Relaxed structures from a DFT study of these cases:
- a 2-atom Rh cluster on bare AlN(10-10)
- a single Rh adatom on bare AlN(10-10)
- a 3-atom Rh cluster on bare AlN(10-10)
- a 4-atom Rh cluster on bare AlN(10-10)
- a 5-atom Rh cluster on bare AlN(10-10)
- a 6-atom Rh cluster on bare AlN(10-10)

They can include metastable forms and reference structures, such as a clean host or a free molecule. Learned potentials proposed many of the starting structures, and made any amorphous part.

A slab (Al48N48Rh5, net moment 5 μB), relaxed in r2SCAN+rVV10 with the first 48 atoms held:
101
Lattice="10.556 0 0 -4.6852 8.7729 0 0 0 27.4" pbc="T T F"
N 8.3 0.931 2
N 0.482 2.393 2
N 3.22 3.856 2
N 5.958 5.318 2
N -1.861 6.78 2
N 0.877 8.242 2
Al 1.306 0.851 2.201
Al 4.044 2.313 2.201
Al 6.782 3.775 2.201
Al -1.037 5.237 2.201
Al 1.701 6.699 2.201
Al 4.439 8.161 2.201
Al 6.656 0.716 2.763
N 3.024 0.928 2.84
Al -1.162 2.178 2.763
N 5.762 2.39 2.84
Al 1.576 3.64 2.763
N -2.057 3.853 2.84
Al 4.313 5.102 2.763
N 0.681 5.315 2.84
Al -3.505 6.564 2.763
N 3.419 6.777 2.84
Al -0.767 8.026 2.763
N -4.399 8.239 2.84
N 6.92 0.221 4.64
N -0.898 1.683 4.64
N 1.84 3.146 4.64
N 4.577 4.608 4.64
N -3.241 6.07 4.64
N -0.503 7.532 4.64
Al -0.01 0.019 4.68
Al 2.728 1.482 4.68
Al 5.466 2.944 4.68
Al -2.352 4.406 4.68
Al 0.386 5.868 4.68
Al 3.124 7.33 4.68
Al 5.277 0.003 5.512
N 1.644 0.218 5.535
Al 8.015 1.465 5.512
N 4.381 1.681 5.535
Al 0.197 2.927 5.512
N 7.119 3.143 5.535
Al 2.935 4.389 5.512
N -0.699 4.605 5.535
Al 5.672 5.852 5.512
N 2.039 6.067 5.535
Al -2.146 7.314 5.512
N 4.776 7.529 5.535
Al 1.363 0.743 7.339
N 8.289 0.956 7.344
Al 4.101 2.205 7.339
N 0.467 2.408 7.304
N 3.216 3.876 7.304
Al -0.986 5.125 7.326
N 5.943 5.341 7.343
Al 1.766 6.595 7.326
N -1.877 6.797 7.313
N 0.871 8.265 7.313
Al 6.835 3.658 7.352
Al 4.506 8.051 7.352
Al 6.624 0.742 8.21
N 3.013 0.949 8.212
Al -1.152 2.211 8.215
Al 1.563 3.664 8.167
N -2.065 3.875 8.226
Al 4.28 5.113 8.214
N 0.671 5.333 8.171
Al -3.509 6.606 8.21
N 3.405 6.797 8.226
Al -0.788 8.065 8.173
N 5.731 2.412 8.251
N -4.4 8.276 8.251
N 1.862 3.103 9.904
Al 0.385 5.868 9.949
N -0.505 7.535 9.935
N 6.925 0.208 10.041
Al 2.753 1.435 10.031
N -3.233 6.059 10.04
N -0.851 1.686 10.054
Al 5.484 2.908 10.11
Al 8.176 4.365 10.052
N 4.55 4.57 10.053
Al 3.173 7.331 10.052
Al -4.674 8.758 10.11
Al 7.98 1.575 10.671
Al 5.601 5.942 10.67
N -0.676 4.585 10.799
N 2.043 6.037 10.797
Al 0.289 2.961 10.934
N 7.131 3.119 10.884
Al 2.857 4.331 10.933
Al -2.068 7.259 10.939
N 4.79 7.506 10.884
Al 0.594 8.681 10.937
N 1.704 0.148 10.963
N 4.407 1.59 10.962
Rh -0.86 5.587 12.498
Rh 1.311 6.732 12.5
Rh 1.36 1.386 12.592
Rh 3.572 2.563 12.592
Rh 1.45 3.891 13.076

A slab (Al48N48Rh5, net moment 5 μB), relaxed in r2SCAN+rVV10 with the first 48 atoms held:
101
Lattice="10.556 0 0 -4.6852 8.7729 0 0 0 27.4" pbc="T T F"
N 8.3 0.931 2
N 0.482 2.393 2
N 3.22 3.856 2
N 5.958 5.318 2
N -1.861 6.78 2
N 0.877 8.242 2
Al 1.306 0.851 2.201
Al 4.044 2.313 2.201
Al 6.782 3.775 2.201
Al -1.037 5.237 2.201
Al 1.701 6.699 2.201
Al 4.439 8.161 2.201
Al 6.656 0.716 2.763
N 3.024 0.928 2.84
Al -1.162 2.178 2.763
N 5.762 2.39 2.84
Al 1.576 3.64 2.763
N -2.057 3.853 2.84
Al 4.313 5.102 2.763
N 0.681 5.315 2.84
Al -3.505 6.564 2.763
N 3.419 6.777 2.84
Al -0.767 8.026 2.763
N -4.399 8.239 2.84
N 6.92 0.221 4.64
N -0.898 1.683 4.64
N 1.84 3.146 4.64
N 4.577 4.608 4.64
N -3.241 6.07 4.64
N -0.503 7.532 4.64
Al -0.01 0.019 4.68
Al 2.728 1.482 4.68
Al 5.466 2.944 4.68
Al -2.352 4.406 4.68
Al 0.386 5.868 4.68
Al 3.124 7.33 4.68
Al 5.277 0.003 5.512
N 1.644 0.218 5.535
Al 8.015 1.465 5.512
N 4.381 1.681 5.535
Al 0.197 2.927 5.512
N 7.119 3.143 5.535
Al 2.935 4.389 5.512
N -0.699 4.605 5.535
Al 5.672 5.852 5.512
N 2.039 6.067 5.535
Al -2.146 7.314 5.512
N 4.776 7.529 5.535
Al 1.368 0.74 7.346
N 8.288 0.949 7.329
N 0.474 2.413 7.329
Al 6.845 3.663 7.349
N 3.211 3.874 7.321
Al -0.979 5.122 7.349
N 5.943 5.333 7.295
N -1.865 6.8 7.295
Al 4.497 8.049 7.346
N 0.867 8.26 7.321
Al 4.108 2.196 7.354
Al 1.762 6.581 7.353
Al -3.533 6.616 8.137
Al 6.639 0.736 8.187
N 3.001 0.957 8.237
Al -1.171 2.195 8.184
N 5.763 2.407 8.237
Al 1.568 3.665 8.187
N -2.057 3.854 8.243
Al 4.304 5.143 8.178
N 0.667 5.323 8.237
N 3.408 6.811 8.236
Al -0.796 8.056 8.179
N -4.425 8.287 8.229
N -3.234 6.058 9.85
N 6.938 0.203 10.048
N 1.845 3.12 10.048
N 4.578 4.572 9.963
N -0.474 7.512 9.963
Al 2.748 1.426 10.118
N -0.889 1.666 10.056
Al 5.442 2.908 10.091
Al -2.363 4.427 10.074
Al 0.429 5.868 10.091
Al 3.158 7.283 10.118
Al -4.659 8.726 10.11
Al 5.201 0.093 10.679
Al 7.95 1.579 10.693
Al 0.138 3.045 10.692
Al 2.902 4.503 10.679
Al 5.718 5.829 10.782
Al -2.153 7.262 10.782
N 1.669 0.163 10.91
N 4.39 1.651 10.884
N 7.107 3.144 10.937
N -0.693 4.616 10.937
N 2.059 6.043 10.884
N 4.808 7.477 10.909
Rh 6.762 4.525 12.605
Rh -1.65 5.67 12.606
Rh 5.487 6.81 12.905
Rh -2.84 8.001 12.905
Rh -3.28 6.142 14.481

A slab (Al48N48Rh5, net moment 3 μB), relaxed in PBEsol with the first 48 atoms held:
101
Lattice="10.556 0 0 -4.6852 8.7729 0 0 0 27.4" pbc="T T F"
N 8.3 0.931 2
N 0.482 2.393 2
N 3.22 3.856 2
N 5.958 5.318 2
N -1.861 6.78 2
N 0.877 8.242 2
Al 1.306 0.851 2.201
Al 4.044 2.313 2.201
Al 6.782 3.775 2.201
Al -1.037 5.237 2.201
Al 1.701 6.699 2.201
Al 4.439 8.161 2.201
Al 6.656 0.716 2.763
N 3.024 0.928 2.84
Al -1.162 2.178 2.763
N 5.762 2.39 2.84
Al 1.576 3.64 2.763
N -2.057 3.853 2.84
Al 4.313 5.102 2.763
N 0.681 5.315 2.84
Al -3.505 6.564 2.763
N 3.419 6.777 2.84
Al -0.767 8.026 2.763
N -4.399 8.239 2.84
N 6.92 0.221 4.64
N -0.898 1.683 4.64
N 1.84 3.146 4.64
N 4.577 4.608 4.64
N -3.241 6.07 4.64
N -0.503 7.532 4.64
Al -0.01 0.019 4.68
Al 2.728 1.482 4.68
Al 5.466 2.944 4.68
Al -2.352 4.406 4.68
Al 0.386 5.868 4.68
Al 3.124 7.33 4.68
Al 5.277 0.003 5.512
N 1.644 0.218 5.535
Al 8.015 1.465 5.512
N 4.381 1.681 5.535
Al 0.197 2.927 5.512
N 7.119 3.143 5.535
Al 2.935 4.389 5.512
N -0.699 4.605 5.535
Al 5.672 5.852 5.512
N 2.039 6.067 5.535
Al -2.146 7.314 5.512
N 4.776 7.529 5.535
Al 1.364 0.743 7.344
Al 4.101 2.205 7.344
N 0.465 2.408 7.307
N 3.217 3.878 7.307
Al -0.989 5.123 7.33
Al 1.768 6.595 7.331
N -1.879 6.798 7.317
N 0.874 8.268 7.318
N 8.29 0.96 7.355
Al 6.836 3.656 7.36
N 5.941 5.342 7.352
Al 4.507 8.051 7.359
Al 6.625 0.742 8.226
N 3.014 0.948 8.22
Al -1.145 2.209 8.241
Al 1.563 3.662 8.172
N -2.065 3.874 8.241
Al 4.279 5.108 8.236
N 0.669 5.332 8.171
Al -3.509 6.606 8.223
N 3.405 6.797 8.241
Al -0.786 8.064 8.181
N 5.729 2.415 8.267
N -4.402 8.28 8.265
N 1.867 3.098 9.901
Al 0.38 5.864 9.948
N -0.504 7.534 9.945
Al 2.753 1.433 10.043
N 6.924 0.215 10.06
N -0.838 1.696 10.096
Al 5.484 2.906 10.125
Al 8.171 4.365 10.066
N 4.54 4.565 10.089
N -3.235 6.061 10.053
Al 3.177 7.34 10.066
Al -4.675 8.759 10.124
Al 7.982 1.583 10.696
Al 5.597 5.946 10.69
N -0.676 4.582 10.818
N 2.04 6.041 10.796
N 7.124 3.129 10.925
N 4.786 7.516 10.92
N 1.705 0.13 10.983
N 4.418 1.576 10.993
Al 0.328 2.969 10.999
Al 2.837 4.317 10.976
Al -2.055 7.239 10.974
Al 0.603 8.653 10.972
Rh -0.877 5.569 12.495
Rh 1.281 6.613 12.5
Rh 1.494 1.351 12.576
Rh 3.56 2.469 12.591
Rh 1.523 3.887 13.06

A slab (Al48N48Rh5, net moment 3 μB), relaxed in rev-vdW-DF2 with the first 48 atoms held:
101
Lattice="10.556 0 0 -4.6852 8.7729 0 0 0 27.4" pbc="T T F"
N 8.3 0.931 2
N 0.482 2.393 2
N 3.22 3.856 2
N 5.958 5.318 2
N -1.861 6.78 2
N 0.877 8.242 2
Al 1.306 0.851 2.201
Al 4.044 2.313 2.201
Al 6.782 3.775 2.201
Al -1.037 5.237 2.201
Al 1.701 6.699 2.201
Al 4.439 8.161 2.201
Al 6.656 0.716 2.763
N 3.024 0.928 2.84
Al -1.162 2.178 2.763
N 5.762 2.39 2.84
Al 1.576 3.64 2.763
N -2.057 3.853 2.84
Al 4.313 5.102 2.763
N 0.681 5.315 2.84
Al -3.505 6.564 2.763
N 3.419 6.777 2.84
Al -0.767 8.026 2.763
N -4.399 8.239 2.84
N 6.92 0.221 4.64
N -0.898 1.683 4.64
N 1.84 3.146 4.64
N 4.577 4.608 4.64
N -3.241 6.07 4.64
N -0.503 7.532 4.64
Al -0.01 0.019 4.68
Al 2.728 1.482 4.68
Al 5.466 2.944 4.68
Al -2.352 4.406 4.68
Al 0.386 5.868 4.68
Al 3.124 7.33 4.68
Al 5.277 0.003 5.512
N 1.644 0.218 5.535
Al 8.015 1.465 5.512
N 4.381 1.681 5.535
Al 0.197 2.927 5.512
N 7.119 3.143 5.535
Al 2.935 4.389 5.512
N -0.699 4.605 5.535
Al 5.672 5.852 5.512
N 2.039 6.067 5.535
Al -2.146 7.314 5.512
N 4.776 7.529 5.535
N 0.466 2.408 7.313
N 3.217 3.878 7.313
Al -0.988 5.122 7.337
Al 1.767 6.592 7.34
N -1.878 6.799 7.323
N 0.872 8.266 7.325
Al 1.365 0.741 7.352
N 8.29 0.958 7.357
Al 4.102 2.202 7.353
Al 6.838 3.657 7.365
N 5.942 5.342 7.353
Al 4.508 8.05 7.366
Al 6.629 0.74 8.233
N 3.013 0.949 8.238
Al -1.148 2.208 8.247
Al 1.563 3.661 8.186
Al 4.283 5.111 8.24
N 0.668 5.332 8.19
Al -3.51 6.604 8.233
Al -0.787 8.061 8.196
N 5.734 2.412 8.275
N -2.065 3.875 8.254
N 3.403 6.798 8.255
N -4.403 8.279 8.276
N 1.857 3.108 9.927
Al 0.381 5.85 9.979
N -0.501 7.523 9.968
N 6.926 0.207 10.082
Al 2.747 1.436 10.072
N -0.847 1.691 10.102
Al 5.487 2.908 10.139
Al 8.179 4.367 10.088
N 4.552 4.57 10.089
N -3.232 6.062 10.065
Al 3.177 7.329 10.092
Al -4.671 8.758 10.147
Al 7.983 1.579 10.734
Al 5.607 5.942 10.723
N 2.04 6.037 10.829
N 7.126 3.129 10.943
N -0.68 4.583 10.864
N 4.789 7.512 10.942
Al 0.587 8.682 10.942
N 1.702 0.149 11
N 4.417 1.581 10.99
Al 0.307 2.964 11.012
Al 2.859 4.319 10.977
Al -2.07 7.257 11.002
Rh 1.396 1.408 12.614
Rh 3.601 2.546 12.618
Rh -0.968 5.61 12.554
Rh 1.303 6.494 12.61
Rh 1.59 3.918 13.153

A slab (Al48N48Rh5, net moment 5 μB), relaxed in PBEsol with the first 48 atoms held:
101
Lattice="10.556 0 0 -4.6852 8.7729 0 0 0 27.4" pbc="T T F"
N 8.3 0.931 2
N 0.482 2.393 2
N 3.22 3.856 2
N 5.958 5.318 2
N -1.861 6.78 2
N 0.877 8.242 2
Al 1.306 0.851 2.201
Al 4.044 2.313 2.201
Al 6.782 3.775 2.201
Al -1.037 5.237 2.201
Al 1.701 6.699 2.201
Al 4.439 8.161 2.201
Al 6.656 0.716 2.763
N 3.024 0.928 2.84
Al -1.162 2.178 2.763
N 5.762 2.39 2.84
Al 1.576 3.64 2.763
N -2.057 3.853 2.84
Al 4.313 5.102 2.763
N 0.681 5.315 2.84
Al -3.505 6.564 2.763
N 3.419 6.777 2.84
Al -0.767 8.026 2.763
N -4.399 8.239 2.84
N 6.92 0.221 4.64
N -0.898 1.683 4.64
N 1.84 3.146 4.64
N 4.577 4.608 4.64
N -3.241 6.07 4.64
N -0.503 7.532 4.64
Al -0.01 0.019 4.68
Al 2.728 1.482 4.68
Al 5.466 2.944 4.68
Al -2.352 4.406 4.68
Al 0.386 5.868 4.68
Al 3.124 7.33 4.68
Al 5.277 0.003 5.512
N 1.644 0.218 5.535
Al 8.015 1.465 5.512
N 4.381 1.681 5.535
Al 0.197 2.927 5.512
N 7.119 3.143 5.535
Al 2.935 4.389 5.512
N -0.699 4.605 5.535
Al 5.672 5.852 5.512
N 2.039 6.067 5.535
Al -2.146 7.314 5.512
N 4.776 7.529 5.535
N 8.288 0.95 7.334
N 0.474 2.414 7.334
N 3.21 3.874 7.324
N 5.943 5.333 7.296
N -1.865 6.801 7.296
N 0.867 8.261 7.324
Al 1.367 0.74 7.353
Al 4.109 2.195 7.362
Al 6.848 3.661 7.357
Al -0.978 5.118 7.357
Al 1.763 6.58 7.361
Al 4.497 8.049 7.353
Al -3.534 6.619 8.136
Al 6.64 0.733 8.201
Al -1.169 2.191 8.2
Al 1.57 3.663 8.201
Al 4.303 5.143 8.184
Al -0.795 8.057 8.185
N -4.427 8.291 8.249
N 2.998 0.959 8.254
N 5.764 2.408 8.252
N -2.057 3.853 8.266
N 0.666 5.322 8.253
N 3.408 6.815 8.254
N -3.235 6.06 9.848
N 4.578 4.572 9.967
N -0.473 7.511 9.968
N 6.939 0.201 10.064
Al 2.749 1.422 10.141
N -0.886 1.662 10.074
Al 5.443 2.907 10.107
N 1.846 3.118 10.064
Al -2.364 4.429 10.1
Al 0.43 5.867 10.109
Al 3.16 7.279 10.14
Al -4.655 8.719 10.14
Al 5.198 0.093 10.697
Al 7.949 1.579 10.715
Al 0.138 3.046 10.716
Al 2.904 4.505 10.697
Al 5.723 5.823 10.786
Al -2.15 7.256 10.788
N 4.389 1.657 10.916
N 2.056 6.047 10.92
N 1.672 0.166 10.963
N 7.102 3.147 10.982
N -0.694 4.622 10.983
N 4.804 7.476 10.961
Rh 6.76 4.513 12.601
Rh -1.643 5.663 12.603
Rh 5.507 6.789 12.909
Rh -2.839 7.968 12.91
Rh 7.283 6.121 14.466

A slab (Al48N48Rh5, net moment 5 μB), relaxed in rev-vdW-DF2 with the first 48 atoms held:
101
Lattice="10.556 0 0 -4.6852 8.7729 0 0 0 27.4" pbc="T T F"
N 8.3 0.931 2
N 0.482 2.393 2
N 3.22 3.856 2
N 5.958 5.318 2
N -1.861 6.78 2
N 0.877 8.242 2
Al 1.306 0.851 2.201
Al 4.044 2.313 2.201
Al 6.782 3.775 2.201
Al -1.037 5.237 2.201
Al 1.701 6.699 2.201
Al 4.439 8.161 2.201
Al 6.656 0.716 2.763
N 3.024 0.928 2.84
Al -1.162 2.178 2.763
N 5.762 2.39 2.84
Al 1.576 3.64 2.763
N -2.057 3.853 2.84
Al 4.313 5.102 2.763
N 0.681 5.315 2.84
Al -3.505 6.564 2.763
N 3.419 6.777 2.84
Al -0.767 8.026 2.763
N -4.399 8.239 2.84
N 6.92 0.221 4.64
N -0.898 1.683 4.64
N 1.84 3.146 4.64
N 4.577 4.608 4.64
N -3.241 6.07 4.64
N -0.503 7.532 4.64
Al -0.01 0.019 4.68
Al 2.728 1.482 4.68
Al 5.466 2.944 4.68
Al -2.352 4.406 4.68
Al 0.386 5.868 4.68
Al 3.124 7.33 4.68
Al 5.277 0.003 5.512
N 1.644 0.218 5.535
Al 8.015 1.465 5.512
N 4.381 1.681 5.535
Al 0.197 2.927 5.512
N 7.119 3.143 5.535
Al 2.935 4.389 5.512
N -0.699 4.605 5.535
Al 5.672 5.852 5.512
N 2.039 6.067 5.535
Al -2.146 7.314 5.512
N 4.776 7.529 5.535
N 8.287 0.95 7.339
N 0.473 2.414 7.339
N 3.21 3.875 7.331
N 5.943 5.335 7.305
N -1.866 6.801 7.305
N 0.867 8.261 7.331
Al 1.368 0.738 7.359
Al 4.109 2.195 7.367
Al 6.847 3.661 7.361
Al -0.978 5.119 7.361
Al 1.763 6.579 7.366
Al 4.498 8.048 7.359
Al 6.64 0.733 8.213
Al -1.169 2.192 8.211
Al 1.57 3.663 8.213
Al 4.304 5.141 8.201
Al -3.532 6.615 8.16
Al -0.794 8.056 8.201
N 2.999 0.958 8.264
N 5.763 2.408 8.262
N -2.058 3.855 8.269
N 0.665 5.323 8.262
N 3.407 6.814 8.263
N -4.426 8.288 8.259
N -3.234 6.058 9.883
N 4.581 4.573 9.992
N -0.476 7.51 9.993
N 6.939 0.2 10.081
N -0.887 1.662 10.091
Al 5.446 2.906 10.122
N 1.847 3.117 10.081
Al -2.361 4.423 10.106
Al 0.428 5.864 10.123
Al 2.75 1.423 10.155
Al 3.16 7.279 10.155
Al -4.657 8.721 10.151
Al 5.203 0.086 10.735
Al 2.908 4.497 10.735
Al 7.954 1.57 10.753
Al 0.144 3.037 10.753
Al 5.722 5.824 10.829
Al -2.15 7.257 10.83
N 4.392 1.653 10.931
N 2.056 6.043 10.933
N 1.67 0.165 10.969
N 7.107 3.146 10.99
N -0.695 4.617 10.99
N 4.806 7.477 10.969
Rh 6.755 4.506 12.661
Rh -1.632 5.665 12.661
Rh 5.485 6.804 12.967
Rh -2.836 7.997 12.968
Rh -3.278 6.135 14.545

A slab (Al48N48Rh6, net moment 4 μB), relaxed in r2SCAN+rVV10 with the first 48 atoms held:
102
Lattice="10.556 0 0 -4.6852 8.7729 0 0 0 27.4" pbc="T T F"
N 8.3 0.931 2
N 0.482 2.393 2
N 3.22 3.856 2
N 5.958 5.318 2
N -1.861 6.78 2
N 0.877 8.242 2
Al 1.306 0.851 2.201
Al 4.044 2.313 2.201
Al 6.782 3.775 2.201
Al -1.037 5.237 2.201
Al 1.701 6.699 2.201
Al 4.439 8.161 2.201
Al 6.656 0.716 2.763
N 3.024 0.928 2.84
Al -1.162 2.178 2.763
N 5.762 2.39 2.84
Al 1.576 3.64 2.763
N -2.057 3.853 2.84
Al 4.313 5.102 2.763
N 0.681 5.315 2.84
Al -3.505 6.564 2.763
N 3.419 6.777 2.84
Al -0.767 8.026 2.763
N -4.399 8.239 2.84
N 6.92 0.221 4.64
N -0.898 1.683 4.64
N 1.84 3.146 4.64
N 4.577 4.608 4.64
N -3.241 6.07 4.64
N -0.503 7.532 4.64
Al -0.01 0.019 4.68
Al 2.728 1.482 4.68
Al 5.466 2.944 4.68
Al -2.352 4.406 4.68
Al 0.386 5.868 4.68
Al 3.124 7.33 4.68
Al 5.277 0.003 5.512
N 1.644 0.218 5.535
Al 8.015 1.465 5.512
N 4.381 1.681 5.535
Al 0.197 2.927 5.512
N 7.119 3.143 5.535
Al 2.935 4.389 5.512
N -0.699 4.605 5.535
Al 5.672 5.852 5.512
N 2.039 6.067 5.535
Al -2.146 7.314 5.512
N 4.776 7.529 5.535
Al 1.355 0.738 7.322
N 8.285 0.953 7.34
Al 4.11 2.21 7.322
N 0.467 2.414 7.316
Al 6.849 3.665 7.348
N 3.21 3.879 7.317
Al -0.979 5.131 7.34
N 5.947 5.342 7.34
Al 1.757 6.592 7.34
N -1.872 6.797 7.311
Al 4.492 8.044 7.348
N 0.869 8.261 7.311
Al 6.624 0.726 8.214
N 3.015 0.945 8.152
Al -1.169 2.218 8.207
N 5.749 2.41 8.219
Al 1.552 3.685 8.184
N -2.06 3.888 8.243
Al 4.283 5.13 8.207
N 0.665 5.344 8.222
Al -3.496 6.596 8.214
N 3.391 6.799 8.244
Al -0.779 8.049 8.19
N -4.409 8.26 8.219
Al 2.727 1.485 9.912
N 9.658 1.669 10.031
Al 5.516 2.95 10.042
N 1.839 3.147 9.952
N 4.589 4.599 10.031
Al 0.406 5.83 10.049
N -0.49 7.507 9.956
Al 5.828 8.754 10.042
N 6.901 0.178 10.052
Al 8.219 4.362 10.1
N -3.194 6.062 10.052
Al 3.152 7.293 10.1
N 1.669 0.211 10.744
Al 7.942 1.553 10.678
N 4.373 1.655 10.745
Al 5.64 5.961 10.678
Al 0.26 2.861 10.936
N 7.128 3.116 10.881
Al 2.954 4.3 10.937
N -0.648 4.517 10.939
N 2.083 5.976 10.94
Al -2.086 7.338 10.945
N 4.794 7.507 10.881
Al 0.539 8.74 10.944
Rh 1.566 1.118 12.503
Rh 3.674 2.248 12.502
Rh -0.881 5.7 12.595
Rh 1.23 6.828 12.595
Rh 4.827 0.088 13.412
Rh -1.965 7.736 13.413

A slab (Al48N48Rh6, net moment 4 μB), relaxed in r2SCAN+rVV10 with the first 48 atoms held:
102
Lattice="10.556 0 0 -4.6852 8.7729 0 0 0 27.4" pbc="T T F"
N 8.3 0.931 2
N 0.482 2.393 2
N 3.22 3.856 2
N 5.958 5.318 2
N -1.861 6.78 2
N 0.877 8.242 2
Al 1.306 0.851 2.201
Al 4.044 2.313 2.201
Al 6.782 3.775 2.201
Al -1.037 5.237 2.201
Al 1.701 6.699 2.201
Al 4.439 8.161 2.201
Al 6.656 0.716 2.763
N 3.024 0.928 2.84
Al -1.162 2.178 2.763
N 5.762 2.39 2.84
Al 1.576 3.64 2.763
N -2.057 3.853 2.84
Al 4.313 5.102 2.763
N 0.681 5.315 2.84
Al -3.505 6.564 2.763
N 3.419 6.777 2.84
Al -0.767 8.026 2.763
N -4.399 8.239 2.84
N 6.92 0.221 4.64
N -0.898 1.683 4.64
N 1.84 3.146 4.64
N 4.577 4.608 4.64
N -3.241 6.07 4.64
N -0.503 7.532 4.64
Al -0.01 0.019 4.68
Al 2.728 1.482 4.68
Al 5.466 2.944 4.68
Al -2.352 4.406 4.68
Al 0.386 5.868 4.68
Al 3.124 7.33 4.68
Al 5.277 0.003 5.512
N 1.644 0.218 5.535
Al 8.015 1.465 5.512
N 4.381 1.681 5.535
Al 0.197 2.927 5.512
N 7.119 3.143 5.535
Al 2.935 4.389 5.512
N -0.699 4.605 5.535
Al 5.672 5.852 5.512
N 2.039 6.067 5.535
Al -2.146 7.314 5.512
N 4.776 7.529 5.535
Al 1.364 0.736 7.344
N 8.28 0.941 7.304
Al 4.11 2.197 7.349
N 0.468 2.41 7.282
N 3.221 3.879 7.299
Al -0.978 5.129 7.343
N 5.937 5.332 7.325
N -1.869 6.802 7.331
N 0.884 8.27 7.335
Al 6.832 3.654 7.353
Al 1.772 6.595 7.356
Al 4.493 8.044 7.353
Al 9.357 2.228 8.141
Al 1.549 3.691 8.123
Al 6.667 0.752 8.233
N 3.026 0.925 8.229
N -2.08 3.901 8.215
Al 4.289 5.12 8.205
N 0.66 5.364 8.233
Al 7.036 6.571 8.181
Al -0.761 8.044 8.182
N 6.151 8.236 8.231
N 5.742 2.405 8.257
N 3.409 6.801 8.283
N 1.857 3.13 9.835
N 9.65 1.674 9.86
Al 10.517 0.038 10.041
Al 2.729 1.498 10.042
N 4.611 4.588 10.016
N 7.33 6.033 10.046
N 6.928 0.2 10.07
Al 5.543 2.922 10.131
Al 8.223 4.306 10.103
Al 0.426 5.798 10.115
N -0.479 7.511 10.06
Al 3.098 7.284 10.154
Al 5.229 0.128 10.71
Al 0.22 2.896 10.684
Al 5.625 5.923 10.719
Al -2.2 7.406 10.665
Al 2.92 4.312 10.806
N 1.643 0.2 10.86
N 7.169 3.074 10.908
N -0.676 4.54 10.888
Al 8.1 1.497 10.955
N 4.363 1.69 10.962
N 2.062 5.983 10.958
N 4.794 7.518 10.966
Rh 9.422 0.103 12.517
Rh 0.997 1.433 12.497
Rh 3.216 2.581 12.613
Rh -0.218 3.732 12.853
Rh 2.004 4.88 12.912
Rh 1.514 3.011 14.442

A slab (Al48N48Rh6, net moment 4 μB), relaxed in r2SCAN+rVV10 with the first 48 atoms held:
102
Lattice="10.556 0 0 -4.6852 8.7729 0 0 0 27.4" pbc="T T F"
N 8.3 0.931 2
N 0.482 2.393 2
N 3.22 3.856 2
N 5.958 5.318 2
N -1.861 6.78 2
N 0.877 8.242 2
Al 1.306 0.851 2.201
Al 4.044 2.313 2.201
Al 6.782 3.775 2.201
Al -1.037 5.237 2.201
Al 1.701 6.699 2.201
Al 4.439 8.161 2.201
Al 6.656 0.716 2.763
N 3.024 0.928 2.84
Al -1.162 2.178 2.763
N 5.762 2.39 2.84
Al 1.576 3.64 2.763
N -2.057 3.853 2.84
Al 4.313 5.102 2.763
N 0.681 5.315 2.84
Al -3.505 6.564 2.763
N 3.419 6.777 2.84
Al -0.767 8.026 2.763
N -4.399 8.239 2.84
N 6.92 0.221 4.64
N -0.898 1.683 4.64
N 1.84 3.146 4.64
N 4.577 4.608 4.64
N -3.241 6.07 4.64
N -0.503 7.532 4.64
Al -0.01 0.019 4.68
Al 2.728 1.482 4.68
Al 5.466 2.944 4.68
Al -2.352 4.406 4.68
Al 0.386 5.868 4.68
Al 3.124 7.33 4.68
Al 5.277 0.003 5.512
N 1.644 0.218 5.535
Al 8.015 1.465 5.512
N 4.381 1.681 5.535
Al 0.197 2.927 5.512
N 7.119 3.143 5.535
Al 2.935 4.389 5.512
N -0.699 4.605 5.535
Al 5.672 5.852 5.512
N 2.039 6.067 5.535
Al -2.146 7.314 5.512
N 4.776 7.529 5.535
Al 1.367 0.738 7.339
N 8.274 0.949 7.336
Al 4.115 2.204 7.35
N 0.47 2.408 7.328
N 3.219 3.879 7.327
Al -0.983 5.123 7.345
N 5.94 5.327 7.295
N -1.867 6.804 7.291
Al 4.488 8.052 7.345
N 0.878 8.264 7.311
Al 6.842 3.655 7.355
Al 1.769 6.585 7.352
Al 7.02 6.612 8.129
Al 6.628 0.724 8.228
N 3.01 0.963 8.217
Al 9.377 2.191 8.186
Al 1.567 3.665 8.173
N 8.496 3.852 8.243
Al 4.311 5.146 8.199
N 0.671 5.316 8.214
Al -0.777 8.062 8.167
N 6.128 8.286 8.22
N 5.753 2.407 8.274
N 3.412 6.814 8.25
N 7.313 6.042 9.839
N -0.455 7.504 9.911
N 1.844 3.119 10.031
N 4.588 4.582 10.006
N 6.923 0.204 10.077
Al 2.736 1.429 10.059
N 9.657 1.667 10.061
Al 5.462 2.921 10.122
Al 8.191 4.418 10.074
Al 0.431 5.867 10.05
Al 3.162 7.298 10.138
Al 5.879 8.729 10.09
Al 7.94 1.572 10.726
Al 0.139 3.043 10.681
Al 2.89 4.506 10.672
Al -2.127 7.25 10.7
N 1.679 0.148 10.821
Al 5.733 5.851 10.824
N 4.365 1.65 10.893
N -0.684 4.616 10.911
N 2.05 6.045 10.87
N 4.817 7.494 10.934
Al 0.532 8.744 10.878
N 7.115 3.156 10.984
Rh 6.891 4.641 12.645
Rh -1.522 5.753 12.56
Rh 4.131 0.885 12.78
Rh -2.523 8.211 12.787
Rh 5.744 7.031 12.9
Rh -3.045 6.366 14.447
